Relaxed structures from a DFT study of the gas-phase protolysis SiH2Cl2 + HCOOH → SiH2ClOCHO + HCl

They can include metastable forms and fragments. Learned potentials proposed many of the starting structures.

A free molecule (1 C, 1 Cl, 3 H, 2 O and 1 Si atoms, singlet), relaxed in ωB97X-D3(BJ):
8
pbc="F F F"
O -1.419 -1.191 0.431
C -1.177 -0.135 0.956
H -1.761 0.303 1.787
O -0.154 0.651 0.594
Si 0.806 0.069 -0.671
H 0.013 -0.034 -1.907
H 1.473 -1.181 -0.272
Cl 2.219 1.517 -0.919
